Na2Li2BaSr3H12 (P-4m2)

Na2Li2BaSr3H12 was derived from NaLiBa2H6 (Fm-3m; itself a randomly generated crystal) by replacing 75% of the Ba by Sr in an ordered pattern.

The geometry is from PBE (VASP, 520 eV cutoff) under symmetry constraints. Single-point runs followed with r2SCAN+D3(BJ) (GPAW). Values from the machine-learned potential SevenNet-l3i5 follow a separate relaxation.

Computing times, on virtual CPUs of a shared server
Method | k-points | One run
PBE (VASP) | 4×4×3 | not given
r2SCAN+D3(BJ) (GPAW) | 4×4×3 | 4.7 min on 2 CPUs
SevenNet-l3i5 | n/a | 1.5 s on 1 CPU
One run is the wall time to compute the 20-atom cell from scratch, at fixed geometry with those k-points, plus any analysis of its bands, orbitals and charges, which differs between methods.

A machine-learned potential finds that this structure, once disturbed, distorts and gains at least 8 meV per atom.

The crystal is tetragonal, P-4m2 (No. 115), with a = 5.662 Å, c = 8.003 Å. Its sites are H 8l (0.234, 0.260, 0.245), 2g (0, 1/2, 0.486), 2g (0, 1/2, 0.012); Li 2g (0, 1/2, 0.244); Na 2g (1/2, 0, 0.248); Sr 1d (0, 0, 1/2), 1b (1/2, 1/2, 0), 1a (0, 0, 0); Ba 1c (1/2, 1/2, 1/2). Na has 6 H at 2.08 to 2.12 Å; Li has 6 H at 1.86 to 1.94 Å.

At 0 K, SevenNet-l3i5 finds it unstable, with imaginary vibration at the zone centre (down to 462i cm⁻¹).

Property | Method and value
Band gap (eV) | PBE gives 1.63, r2SCAN+D3(BJ) gives 2.17
Formation energy (eV/atom) | PBE gives −0.389, SevenNet-l3i5 gives −0.371
Volume per atom (Å³) | PBE gives 12.83, SevenNet-l3i5 gives 12.80
Harmonic-mean electron mass (m_e) | PBE gives 0.405

In PBE the gap is direct in this ordered cell; the valence edge is mainly H s; the conduction edge is mainly Ba d, Sr d and Sr s.